Relaxed structures from a DFT study of Si on C's site at the single Shockley stacking fault (3,1) on (0001) in SiC (P63mc); 4H polytype

They can include metastable forms, forms that only their symmetry keeps from distorting, and reference structures, such as a clean host or a free molecule. Many lattices were held, and may come from another functional. Learned potentials proposed many of the starting structures, and made any amorphous part.

A periodic cell with the fault and a point defect at one site (143 C and 145 Si atoms), relaxed in r2SCAN:
288
Lattice="9.2277 -5.3276 0 0 10.6552 0 -1.538 -0.8879 30.2142" pbc="T T T"
Si 4.614 -2.665 0.004
Si 7.69 -2.665 0.004
Si 0.001 -0.001 0.004
Si 3.076 -0.001 0.004
Si 6.152 -0.001 0.004
Si 1.538 2.663 0.004
Si 4.614 2.663 0.004
Si 7.69 2.663 0.004
Si 0 5.327 0.004
Si 3.076 5.326 0.004
Si 6.152 5.327 0.004
Si 1.538 7.991 0.004
C 4.614 -2.665 1.895
C 7.69 -2.665 1.894
C 0 -0.001 1.894
C 3.076 -0.001 1.895
C 6.152 -0.001 1.894
C 1.538 2.663 1.895
C 4.614 2.663 1.894
C 7.69 2.663 1.894
C 0 5.327 1.894
C 3.076 5.327 1.894
C 6.152 5.327 1.894
C 1.538 7.991 1.894
Si 7.69 -4.441 2.515
Si 3.076 -1.777 2.516
Si 6.152 -1.777 2.515
Si 1.538 0.887 2.516
Si 4.614 0.887 2.516
Si 7.689 0.887 2.515
Si 0 3.551 2.516
Si 3.076 3.551 2.516
Si 6.152 3.551 2.516
Si 1.538 6.215 2.515
Si 4.614 6.214 2.515
Si 0 8.879 2.515
C 7.689 -4.441 4.399
C 3.075 -1.777 4.4
C 6.151 -1.777 4.399
C 1.537 0.887 4.4
C 4.613 0.887 4.4
C 7.689 0.887 4.399
C -0.001 3.551 4.4
C 3.075 3.551 4.4
C 6.151 3.551 4.4
C 1.537 6.214 4.399
C 4.613 6.214 4.399
C 0 8.878 4.399
Si 6.151 -3.553 5.027
Si 1.537 -0.889 5.029
Si 4.613 -0.889 5.028
Si 7.689 -0.889 5.028
Si -0.001 1.775 5.029
Si 3.075 1.775 5.029
Si 6.151 1.775 5.029
Si 1.537 4.439 5.028
Si 4.613 4.439 5.029
Si 7.689 4.439 5.028
Si -0.001 7.102 5.027
Si 3.075 7.102 5.028
C 6.151 -3.553 6.916
C 1.537 -0.89 6.919
C 4.613 -0.89 6.919
C 7.688 -0.889 6.919
C -0.001 1.775 6.919
C 3.075 1.775 6.92
C 6.151 1.775 6.919
C 1.537 4.439 6.919
C 4.614 4.439 6.919
C 7.69 4.439 6.918
C -0.001 7.102 6.916
C 3.075 7.102 6.919
Si 7.687 -4.44 7.539
Si 3.075 -1.778 7.541
Si 6.151 -1.779 7.539
Si 1.537 0.887 7.54
Si 4.614 0.887 7.54
Si 7.691 0.888 7.539
Si -0.002 3.552 7.541
Si 3.075 3.552 7.54
Si 6.152 3.552 7.541
Si 1.536 6.216 7.539
Si 4.615 6.216 7.539
Si -0.001 8.877 7.539
C 7.686 -4.439 9.423
C 3.076 -1.778 9.426
C 6.153 -1.78 9.423
C 1.536 0.886 9.425
C 4.616 0.886 9.425
C 7.694 0.888 9.423
C -0.002 3.552 9.426
C 3.076 3.554 9.425
C 6.154 3.552 9.426
C 1.536 6.218 9.423
C 4.617 6.218 9.423
C -0.001 8.875 9.423
Si -0.008 -0.005 10.046
Si 6.16 -0.005 10.046
Si 3.076 5.337 10.046
Si 4.615 -2.663 10.058
Si 7.691 -2.666 10.058
Si 3.076 -0.003 10.05
Si 1.536 2.665 10.05
Si 4.616 2.665 10.05
Si 7.69 2.662 10.058
Si 0.002 5.328 10.058
Si 6.151 5.327 10.058
Si 1.537 7.992 10.058
C -0.017 -0.01 11.928
C 3.077 -0.002 11.941
C 6.171 -0.01 11.928
C 1.537 2.665 11.941
C 4.617 2.665 11.941
C 3.077 5.349 11.928
C 4.617 -2.659 11.953
C 7.693 -2.667 11.953
C 7.689 2.661 11.952
C 0.006 5.328 11.953
C 6.149 5.328 11.952
C 1.537 7.996 11.953
Si 1.515 0.874 12.534
Si 4.639 0.874 12.534
Si 3.077 3.58 12.533
Si 7.687 -4.443 12.575
Si 3.077 -1.774 12.577
Si 6.158 -1.777 12.575
Si 7.695 0.885 12.575
Si 0.003 3.551 12.577
Si 6.152 3.551 12.577
Si 1.541 6.221 12.575
Si 4.614 6.221 12.575
Si -0.004 8.878 12.575
C 1.499 0.865 14.401
C 4.656 0.865 14.401
C 3.078 3.599 14.401
C 7.688 -4.442 14.466
C 3.078 -1.775 14.471
C 6.158 -1.777 14.466
C 7.695 0.885 14.466
C 0.002 3.552 14.471
C 6.154 3.552 14.471
C 1.541 6.221 14.466
C 4.615 6.221 14.466
C -0.003 8.879 14.466
Si 3.078 1.777 14.826
Si 6.154 -3.551 15.094
Si 1.537 -0.894 15.093
Si 4.619 -0.893 15.093
Si 7.691 -0.887 15.101
Si -0.005 1.777 15.093
Si 6.16 1.777 15.093
Si 1.536 4.446 15.093
Si 4.62 4.446 15.093
Si 7.692 4.441 15.101
Si 0.002 7.104 15.094
Si 3.078 7.103 15.101
C 6.153 -3.551 16.984
C 1.503 -0.951 16.992
C 4.652 -0.951 16.992
C 7.685 -0.884 16.995
C -0.072 1.776 16.992
Si 3.077 1.776 16.973
C 6.226 1.777 16.991
C 7.697 4.444 16.995
C 1.503 4.503 16.992
C 4.652 4.503 16.991
C 0.001 7.104 16.984
C 3.077 7.097 16.995
Si 4.63 -2.7 17.624
Si 7.652 -2.658 17.624
Si 0.002 0.001 17.634
Si 6.152 0.001 17.634
Si 7.73 2.67 17.624
Si 3.077 5.327 17.634
Si -0.023 5.359 17.624
Si 6.178 5.359 17.624
Si 1.524 7.955 17.624
Si 3.077 -0.239 17.71
Si 1.332 2.784 17.71
Si 4.822 2.784 17.71
C 4.617 -2.673 19.524
C 7.682 -2.661 19.525
C 0.007 0.003 19.532
C 6.147 0.004 19.531
C 7.7 2.667 19.524
C -0.006 5.334 19.524
C 3.077 5.321 19.531
C 6.16 5.334 19.525
C 1.537 7.982 19.525
C 3.077 -0.045 19.581
C 1.499 2.687 19.582
C 4.654 2.687 19.581
Si 3.077 1.776 20.135
Si 6.153 -3.552 20.161
Si 1.53 -0.904 20.181
Si 4.625 -0.904 20.18
Si 7.688 -0.886 20.157
Si -0.018 1.776 20.181
Si 6.172 1.776 20.18
Si 7.694 4.442 20.157
Si 1.53 4.456 20.18
Si 4.624 4.456 20.18
Si 0.001 7.104 20.161
Si 3.077 7.1 20.157
C 3.077 1.776 22.04
C 6.152 -3.552 22.054
C 1.53 -0.893 22.066
C 4.623 -0.893 22.066
C 7.693 -0.89 22.052
C -0.008 1.771 22.066
C 6.161 1.771 22.066
C 1.539 4.449 22.066
C 4.614 4.449 22.066
C 7.688 4.438 22.052
C 0.001 7.103 22.054
C 3.076 7.106 22.052
Si 4.616 -2.667 22.681
Si 7.688 -2.664 22.681
Si -0.005 -0.004 22.685
Si 3.077 -0.001 22.672
Si 6.158 -0.003 22.685
Si 1.538 2.664 22.672
Si 4.615 2.664 22.672
Si 7.693 2.664 22.681
Si -0.001 5.33 22.681
Si 3.077 5.334 22.685
Si 6.154 5.33 22.681
Si 1.537 7.989 22.681
C 4.614 -2.666 24.565
C 7.689 -2.664 24.565
C -0.001 -0.002 24.568
C 3.076 0 24.559
C 6.154 -0.001 24.568
C 1.539 2.663 24.559
C 4.614 2.663 24.559
C 7.692 2.664 24.565
C -0.001 5.328 24.565
C 3.076 5.329 24.568
C 6.154 5.328 24.565
C 1.538 7.989 24.565
Si 7.69 -4.44 25.195
Si 3.076 -1.776 25.191
Si 6.152 -1.777 25.195
Si 1.539 0.888 25.19
Si 4.614 0.888 25.191
Si 7.69 0.888 25.195
Si 0.001 3.551 25.191
Si 3.076 3.551 25.191
Si 6.152 3.551 25.191
Si 1.538 6.215 25.195
Si 4.615 6.215 25.195
Si 0.001 8.878 25.195
C 7.69 -4.44 27.085
C 3.076 -1.776 27.083
C 6.152 -1.777 27.085
C 1.539 0.887 27.082
C 4.614 0.887 27.082
C 7.69 0.887 27.085
C 0.001 3.551 27.083
C 3.076 3.551 27.082
C 6.152 3.551 27.083
C 1.538 6.215 27.085
C 4.615 6.215 27.085
C 0.001 8.878 27.085
Si 4.614 -2.665 27.705
Si 7.69 -2.664 27.705
Si 0.001 0 27.705
Si 3.076 0 27.704
Si 6.152 0 27.705
Si 1.539 2.663 27.704
Si 4.614 2.663 27.704
Si 7.69 2.663 27.705
Si 0 5.327 27.705
Si 3.076 5.326 27.705
Si 6.152 5.327 27.705
Si 1.539 7.991 27.705
C 4.614 -2.665 29.59
C 7.69 -2.664 29.59
C 0.001 -0.001 29.59
C 3.076 -0.001 29.589
C 6.152 -0.001 29.59
C 1.538 2.663 29.589
C 4.614 2.663 29.589
C 7.69 2.663 29.59
C 0 5.326 29.59
C 3.076 5.326 29.59
C 6.152 5.327 29.59
C 1.539 7.991 29.59

A periodic cell with the fault and a point defect at one site (143 C and 145 Si atoms), relaxed in r2SCAN:
288
Lattice="9.2277 -5.3276 0 0 10.6552 0 -1.538 -0.8879 30.2142" pbc="T T T"
Si 4.614 -2.664 -0.001
Si 7.691 -2.664 -0.001
Si 0.001 0 -0.001
Si 3.077 0 -0.001
Si 6.152 0 -0.001
Si 1.539 2.664 -0.001
Si 4.615 2.664 -0.001
Si 7.69 2.664 -0.001
Si 0.001 5.327 -0.002
Si 3.077 5.327 -0.001
Si 6.153 5.327 -0.001
Si 1.539 7.991 -0.001
C 4.614 -2.664 1.889
C 7.69 -2.664 1.889
C 0 -0.001 1.89
C 3.076 0 1.89
C 6.152 0 1.889
C 1.538 2.663 1.89
C 4.614 2.663 1.889
C 7.69 2.663 1.889
C 0 5.327 1.889
C 3.076 5.327 1.889
C 6.152 5.327 1.889
C 1.538 7.991 1.889
Si 7.689 -4.44 2.511
Si 3.076 -1.777 2.511
Si 6.151 -1.776 2.51
Si 1.538 0.887 2.51
Si 4.614 0.887 2.511
Si 7.69 0.887 2.51
Si 0 3.551 2.51
Si 3.076 3.551 2.511
Si 6.152 3.551 2.509
Si 1.538 6.215 2.51
Si 4.614 6.215 2.51
Si 0 8.879 2.511
C 7.688 -4.441 4.396
C 3.075 -1.778 4.395
C 6.15 -1.777 4.394
C 1.537 0.887 4.395
C 4.614 0.887 4.395
C 7.689 0.887 4.393
C -0.002 3.551 4.395
C 3.076 3.551 4.396
C 6.152 3.551 4.393
C 1.537 6.213 4.393
C 4.613 6.214 4.394
C -0.001 8.877 4.395
Si 6.149 -3.552 5.023
Si 1.537 -0.89 5.023
Si 4.613 -0.889 5.023
Si 7.687 -0.888 5.023
Si -0.001 1.775 5.023
Si 3.075 1.775 5.023
Si 6.152 1.776 5.022
Si 1.537 4.439 5.024
Si 4.615 4.439 5.023
Si 7.688 4.438 5.023
Si -0.001 7.1 5.022
Si 3.074 7.1 5.022
C 6.147 -3.551 6.913
C 1.537 -0.891 6.914
C 4.612 -0.889 6.915
C 7.684 -0.888 6.913
C -0.003 1.775 6.914
C 3.076 1.775 6.914
C 6.154 1.777 6.912
C 1.537 4.438 6.915
C 4.617 4.44 6.913
C 7.689 4.438 6.915
C -0.001 7.098 6.912
C 3.074 7.098 6.913
Si 7.683 -4.438 7.531
Si 3.075 -1.783 7.531
Si 6.149 -1.776 7.54
Si 1.537 0.887 7.534
Si 4.618 0.89 7.53
Si 7.689 0.887 7.539
Si -0.007 3.553 7.531
Si 3.08 3.553 7.531
Si 6.152 3.551 7.54
Si 1.537 6.212 7.539
Si 4.613 6.214 7.539
Si -0.001 8.872 7.531
C 7.678 -4.436 9.411
C 3.077 -1.789 9.412
C 6.151 -1.777 9.428
C 1.537 0.887 9.423
C 4.625 0.891 9.411
C 7.689 0.887 9.427
C -0.01 3.558 9.411
C 3.085 3.558 9.411
C 6.152 3.551 9.428
C 1.538 6.214 9.428
C 4.613 6.215 9.427
C -0.002 8.866 9.411
Si -0.025 -0.015 10.018
Si 3.1 -0.015 10.018
Si 1.538 2.691 10.018
Si 4.615 -2.667 10.059
Si 7.689 -2.665 10.055
Si 6.154 -0.001 10.059
Si 4.614 2.663 10.055
Si 7.688 2.661 10.059
Si -0.001 5.33 10.059
Si 3.077 5.329 10.059
Si 6.149 5.326 10.059
Si 1.538 7.99 10.055
C -0.039 -0.023 11.892
C 3.115 -0.023 11.892
C 1.538 2.708 11.892
C 4.617 -2.667 11.955
C 7.69 -2.664 11.954
C 6.156 -0.001 11.955
C 4.614 2.664 11.954
C 7.688 2.66 11.955
C -0.001 5.331 11.955
C 3.078 5.331 11.955
C 6.148 5.326 11.955
C 1.538 7.991 11.954
Si 1.538 0.888 12.316
Si 7.683 -4.439 12.579
Si 3.078 -1.783 12.579
Si 6.151 -1.775 12.584
Si 4.621 0.889 12.579
Si 7.69 0.887 12.584
Si -0.004 3.556 12.579
Si 3.081 3.556 12.579
Si 6.154 3.552 12.584
Si 1.538 6.213 12.584
Si 4.614 6.215 12.584
Si -0.002 8.872 12.579
C 7.617 -4.438 14.477
C 3.112 -1.84 14.477
C 6.147 -1.772 14.477
Si 1.539 0.888 14.466
C 4.688 0.89 14.477
C 7.691 0.888 14.475
C -0.037 3.614 14.477
C 3.115 3.615 14.477
C 6.159 3.555 14.477
C 1.539 6.209 14.477
C 4.615 6.216 14.476
C -0.034 8.815 14.477
Si 6.115 -3.543 15.107
Si 4.615 -0.888 15.109
Si 7.664 -0.859 15.107
Si 6.192 1.785 15.107
Si 1.539 4.44 15.109
Si 7.691 4.439 15.109
Si 4.642 4.469 15.107
Si -0.011 7.066 15.107
Si 3.089 7.066 15.107
Si 1.539 -1.127 15.195
Si -0.206 1.895 15.194
Si 3.284 1.896 15.195
C 6.145 -3.545 17.003
C 4.613 -0.886 17
C 7.681 -0.884 17.003
C 6.161 1.783 17.003
C 1.539 4.437 17
C 4.625 4.444 17.003
C 7.694 4.441 17
C 0.003 7.093 17.003
C 3.076 7.093 17.003
C 1.539 -0.933 17.063
C -0.038 1.798 17.063
C 3.116 1.799 17.064
Si 4.607 -2.664 17.635
Si -0.002 -0.002 17.639
Si 3.081 -0.002 17.639
Si 6.15 0.008 17.635
Si 1.539 2.668 17.639
Si 7.699 2.663 17.635
Si -0.004 5.321 17.635
Si 3.082 5.321 17.635
Si 6.157 5.335 17.635
Si 7.665 -2.649 17.671
Si 4.642 2.68 17.671
Si 1.539 7.961 17.671
C 4.61 -2.663 19.53
C 0.002 0 19.532
C 3.078 0 19.532
C 6.15 0.005 19.53
C 1.539 2.664 19.532
C 7.696 2.664 19.53
C -0.001 5.323 19.53
C 3.079 5.323 19.53
C 6.156 5.332 19.53
C 7.677 -2.656 19.551
C 4.63 2.673 19.551
C 1.539 7.975 19.551
Si 6.147 -3.55 20.166
Si 1.54 -0.892 20.159
Si 4.614 -0.887 20.159
Si 7.686 -0.884 20.166
Si -0.002 1.778 20.159
Si 3.081 1.778 20.159
Si 6.159 1.778 20.166
Si 1.539 4.438 20.159
Si 4.62 4.445 20.166
Si 7.693 4.441 20.159
Si 0 7.097 20.166
Si 3.079 7.097 20.166
C 6.15 -3.553 22.055
C 1.539 -0.889 22.051
C 4.615 -0.889 22.051
C 7.69 -0.886 22.055
C 0 1.776 22.05
C 3.077 1.776 22.05
C 6.155 1.775 22.055
C 1.539 4.44 22.051
C 4.615 4.442 22.055
C 7.69 4.439 22.051
C -0.001 7.102 22.055
C 3.079 7.101 22.055
Si 4.614 -2.664 22.676
Si 7.69 -2.664 22.674
Si 0.001 0 22.672
Si 3.077 0 22.673
Si 6.153 0 22.676
Si 1.539 2.663 22.673
Si 4.615 2.664 22.674
Si 7.691 2.664 22.676
Si 0 5.327 22.676
Si 3.077 5.327 22.676
Si 6.153 5.328 22.676
Si 1.539 7.99 22.674
C 4.614 -2.664 24.56
C 7.69 -2.664 24.559
C 0.001 0 24.558
C 3.077 0 24.558
C 6.152 0 24.56
C 1.539 2.664 24.558
C 4.615 2.664 24.559
C 7.691 2.664 24.56
C 0.001 5.327 24.56
C 3.076 5.327 24.56
C 6.153 5.327 24.56
C 1.539 7.991 24.559
Si 7.691 -4.44 25.188
Si 3.077 -1.776 25.188
Si 6.153 -1.776 25.188
Si 1.539 0.888 25.187
Si 4.615 0.888 25.188
Si 7.691 0.888 25.188
Si 0.001 3.551 25.187
Si 3.077 3.551 25.188
Si 6.153 3.552 25.188
Si 1.539 6.215 25.188
Si 4.615 6.215 25.188
Si 0.001 8.88 25.188
C 7.691 -4.44 27.079
C 3.077 -1.776 27.079
C 6.153 -1.776 27.079
C 1.539 0.888 27.078
C 4.614 0.888 27.079
C 7.691 0.888 27.079
C 0.001 3.551 27.078
C 3.077 3.551 27.079
C 6.153 3.552 27.079
C 1.539 6.215 27.079
C 4.615 6.215 27.079
C 0.001 8.879 27.079
Si 4.615 -2.664 27.7
Si 7.691 -2.664 27.7
Si 0.001 0 27.7
Si 3.077 0 27.7
Si 6.153 0 27.7
Si 1.539 2.664 27.7
Si 4.615 2.664 27.7
Si 7.691 2.664 27.7
Si 0.001 5.327 27.7
Si 3.077 5.327 27.7
Si 6.153 5.328 27.7
Si 1.539 7.991 27.7
C 4.614 -2.664 29.585
C 7.691 -2.664 29.584
C 0.001 0 29.585
C 3.077 0 29.584
C 6.153 0 29.585
C 1.539 2.663 29.585
C 4.615 2.664 29.584
C 7.691 2.664 29.585
C 0.001 5.327 29.585
C 3.077 5.327 29.585
C 6.153 5.328 29.585
C 1.539 7.991 29.584

A periodic cell with the fault and a point defect at one site (143 C and 145 Si atoms), relaxed in r2SCAN:
288
Lattice="9.2277 -5.3276 0 0 10.6552 0 -1.538 -0.8879 30.2142" pbc="T T T"
Si 4.614 -2.664 0.01
Si 7.69 -2.665 0.009
Si 0 -0.001 0.008
Si 3.076 -0.001 0.008
Si 6.152 0 0.01
Si 1.538 2.663 0.008
Si 4.614 2.663 0.009
Si 7.691 2.663 0.01
Si 0 5.326 0.01
Si 3.076 5.326 0.01
Si 6.152 5.327 0.01
Si 1.538 7.99 0.009
C 4.614 -2.665 1.9
C 7.69 -2.665 1.9
C 0.001 -0.001 1.899
C 3.076 -0.001 1.899
C 6.152 0 1.9
C 1.538 2.663 1.899
C 4.614 2.663 1.9
C 7.691 2.663 1.9
C 0 5.326 1.9
C 3.077 5.326 1.9
C 6.152 5.327 1.9
C 1.539 7.991 1.9
Si 7.69 -4.44 2.521
Si 3.076 -1.777 2.521
Si 6.152 -1.776 2.521
Si 1.538 0.887 2.52
Si 4.614 0.887 2.521
Si 7.69 0.887 2.521
Si 0 3.551 2.521
Si 3.076 3.551 2.521
Si 6.152 3.551 2.521
Si 1.538 6.214 2.521
Si 4.614 6.215 2.521
Si 0.001 8.879 2.521
C 7.69 -4.441 4.405
C 3.076 -1.777 4.405
C 6.152 -1.777 4.405
C 1.538 0.887 4.405
C 4.614 0.887 4.405
C 7.69 0.887 4.405
C 0 3.551 4.405
C 3.076 3.551 4.405
C 6.152 3.551 4.405
C 1.538 6.215 4.405
C 4.614 6.215 4.405
C 0 8.879 4.405
Si 6.152 -3.553 5.033
Si 1.538 -0.889 5.033
Si 4.614 -0.889 5.033
Si 7.69 -0.889 5.033
Si 0 1.775 5.033
Si 3.076 1.775 5.033
Si 6.152 1.775 5.033
Si 1.538 4.439 5.033
Si 4.614 4.438 5.033
Si 7.69 4.439 5.033
Si 0 7.103 5.033
Si 3.076 7.103 5.033
C 6.151 -3.553 6.924
C 1.538 -0.889 6.924
C 4.614 -0.889 6.923
C 7.69 -0.889 6.923
C 0 1.775 6.924
C 3.076 1.775 6.924
C 6.151 1.775 6.923
C 1.538 4.439 6.923
C 4.613 4.438 6.923
C 7.689 4.438 6.924
C 0 7.102 6.924
C 3.076 7.102 6.923
Si 7.689 -4.441 7.545
Si 3.076 -1.777 7.544
Si 6.152 -1.777 7.545
Si 1.538 0.887 7.545
Si 4.614 0.886 7.544
Si 7.689 0.887 7.545
Si 0 3.551 7.545
Si 3.075 3.551 7.545
Si 6.151 3.55 7.545
Si 1.538 6.214 7.545
Si 4.613 6.214 7.545
Si 0 8.878 7.545
C 7.69 -4.44 9.429
C 3.078 -1.778 9.429
C 6.153 -1.776 9.429
C 1.539 0.887 9.429
C 4.615 0.886 9.429
C 7.689 0.887 9.429
C 0.001 3.553 9.429
C 3.076 3.552 9.429
C 6.151 3.55 9.429
C 1.54 6.215 9.429
C 4.614 6.214 9.429
C 0.001 8.878 9.429
Si 4.618 -2.666 10.057
Si 7.69 -2.663 10.057
Si 0.001 -0.001 10.057
Si 3.078 -0.001 10.057
Si 6.152 -0.001 10.06
Si 1.539 2.664 10.057
Si 4.611 2.661 10.057
Si 7.69 2.663 10.057
Si 0.001 5.33 10.057
Si 3.077 5.327 10.06
Si 6.152 5.326 10.057
Si 1.54 7.99 10.057
C 4.622 -2.668 11.946
C 7.692 -2.662 11.947
C 0.001 0 11.947
C 3.079 -0.002 11.947
C 1.538 2.666 11.947
C 4.608 2.66 11.946
C 7.689 2.663 11.947
C 0.002 5.335 11.946
C 6.152 5.325 11.947
C 1.542 7.991 11.947
C 6.153 0 11.954
C 3.078 5.327 11.955
Si 7.689 -4.439 12.565
Si 3.086 -1.781 12.561
Si 6.156 -1.777 12.576
Si 1.541 0.889 12.565
Si 4.613 0.886 12.576
Si 7.691 0.891 12.576
Si 6.144 3.546 12.561
Si 0.001 3.562 12.561
Si 3.075 3.55 12.576
Si 1.54 6.218 12.576
Si 4.618 6.214 12.576
Si 0.002 8.877 12.565
C 7.69 -4.439 14.449
C 3.095 -1.786 14.439
C 1.541 0.889 14.449
C 6.136 3.541 14.439
C 0.002 3.572 14.439
C 0.002 8.878 14.449
C 6.159 -1.777 14.465
C 4.612 0.885 14.465
C 7.691 0.893 14.465
C 3.072 3.55 14.466
C 1.541 6.221 14.465
C 4.62 6.212 14.466
Si 1.563 -0.901 15.044
Si 0.002 1.803 15.045
Si 7.668 4.426 15.044
Si 6.158 -3.554 15.092
Si 4.62 -0.893 15.088
Si 7.694 -0.882 15.088
Si 3.073 1.774 15.092
Si 6.147 1.775 15.088
Si 1.537 4.446 15.088
Si 4.612 4.435 15.088
Si 0.002 7.108 15.092
Si 3.084 7.103 15.088
C 1.578 -0.91 16.909
C 0.001 1.82 16.909
C 7.652 4.417 16.909
C 6.16 -3.556 16.989
C 4.62 -0.894 16.979
C 7.694 -0.88 16.979
C 3.07 1.772 16.989
C 6.145 1.774 16.979
C 1.537 4.447 16.978
C 4.61 4.433 16.979
C 0.002 7.111 16.989
C 3.085 7.102 16.979
Si 0.001 0 17.345
Si 4.621 -2.667 17.619
Si 7.696 -2.655 17.61
Si 3.082 -0.009 17.61
Si 6.153 0 17.611
Si 1.534 2.673 17.61
Si 4.609 2.66 17.619
Si 7.68 2.663 17.61
Si 0.001 5.334 17.619
Si 3.077 5.327 17.611
Si 6.147 5.318 17.61
Si 1.55 7.991 17.61
C 4.625 -2.67 19.518
C 7.66 -2.598 19.514
Si 0 -0.001 19.504
C 3.149 -0.007 19.514
C 6.152 -0.001 19.506
C 7.648 2.604 19.514
C 1.568 2.729 19.514
C 4.604 2.657 19.518
C 0 5.339 19.518
C 3.076 5.327 19.506
C 6.08 5.32 19.514
C 1.581 7.932 19.514
Si 4.655 -0.897 20.147
Si 7.677 -0.849 20.146
Si 6.124 1.744 20.146
Si 4.573 4.431 20.146
Si 1.552 4.479 20.147
Si 3.104 7.072 20.147
Si 6.159 -3.556 20.152
Si 1.746 -1.008 20.239
Si 3.069 1.771 20.152
Si 0 2.014 20.239
Si 7.483 4.319 20.239
Si 0.001 7.111 20.152
C 4.624 -0.892 22.048
C 7.687 -0.879 22.047
C 6.143 1.768 22.048
C 1.54 4.449 22.048
C 4.603 4.435 22.048
C 3.084 7.095 22.048
C 6.159 -3.557 22.052
C 1.578 -0.912 22.108
C -0.001 1.821 22.108
C 3.068 1.771 22.053
C 7.65 4.416 22.108
C 0 7.111 22.052
Si 4.618 -2.667 22.674
Si 7.68 -2.648 22.698
Si 0 -0.001 22.657
Si 3.095 -0.002 22.699
Si 6.152 -0.001 22.68
Si 7.679 2.646 22.699
Si 1.546 2.68 22.699
Si 4.609 2.66 22.674
Si -0.001 5.332 22.674
Si 3.076 5.327 22.68
Si 6.132 5.326 22.698
Si 1.548 7.974 22.698
C 4.613 -2.664 24.563
C 7.682 -2.659 24.577
C -0.001 -0.001 24.554
C 3.084 0.002 24.578
C 6.151 -0.001 24.568
C 1.545 2.669 24.578
C 4.614 2.663 24.563
C 7.688 2.653 24.578
C -0.001 5.326 24.563
C 3.075 5.326 24.568
C 6.142 5.33 24.578
C 1.539 7.981 24.577
Si 7.688 -4.44 25.193
Si 3.077 -1.778 25.198
Si 6.146 -1.775 25.202
Si 1.539 0.887 25.193
Si 4.618 0.89 25.202
Si 7.69 0.881 25.202
Si 6.15 3.55 25.198
Si -0.001 3.552 25.198
Si 3.08 3.553 25.202
Si 1.537 6.209 25.202
Si 4.609 6.218 25.202
Si 0 8.877 25.193
C 7.69 -4.441 27.086
C 3.076 -1.777 27.089
C 6.149 -1.776 27.092
C 1.537 0.887 27.086
C 4.616 0.889 27.092
C 7.69 0.884 27.092
C 0 3.551 27.089
C 3.079 3.552 27.092
C 6.152 3.551 27.089
C 1.537 6.212 27.092
C 4.612 6.217 27.092
C 0 8.879 27.086
Si 4.613 -2.664 27.713
Si 7.689 -2.665 27.709
Si 0 -0.001 27.708
Si 3.076 0 27.709
Si 6.152 -0.001 27.713
Si 1.539 2.663 27.709
Si 4.615 2.664 27.713
Si 7.69 2.662 27.709
Si 0 5.325 27.713
Si 3.076 5.327 27.714
Si 6.152 5.327 27.709
Si 1.538 7.99 27.709
C 4.613 -2.664 29.597
C 7.69 -2.665 29.594
C 0 -0.001 29.593
C 3.076 0 29.594
C 6.152 -0.001 29.597
C 1.538 2.663 29.594
C 4.615 2.664 29.597
C 7.69 2.663 29.594
C 0 5.326 29.596
C 3.076 5.327 29.597
C 6.152 5.327 29.594
C 1.538 7.99 29.594
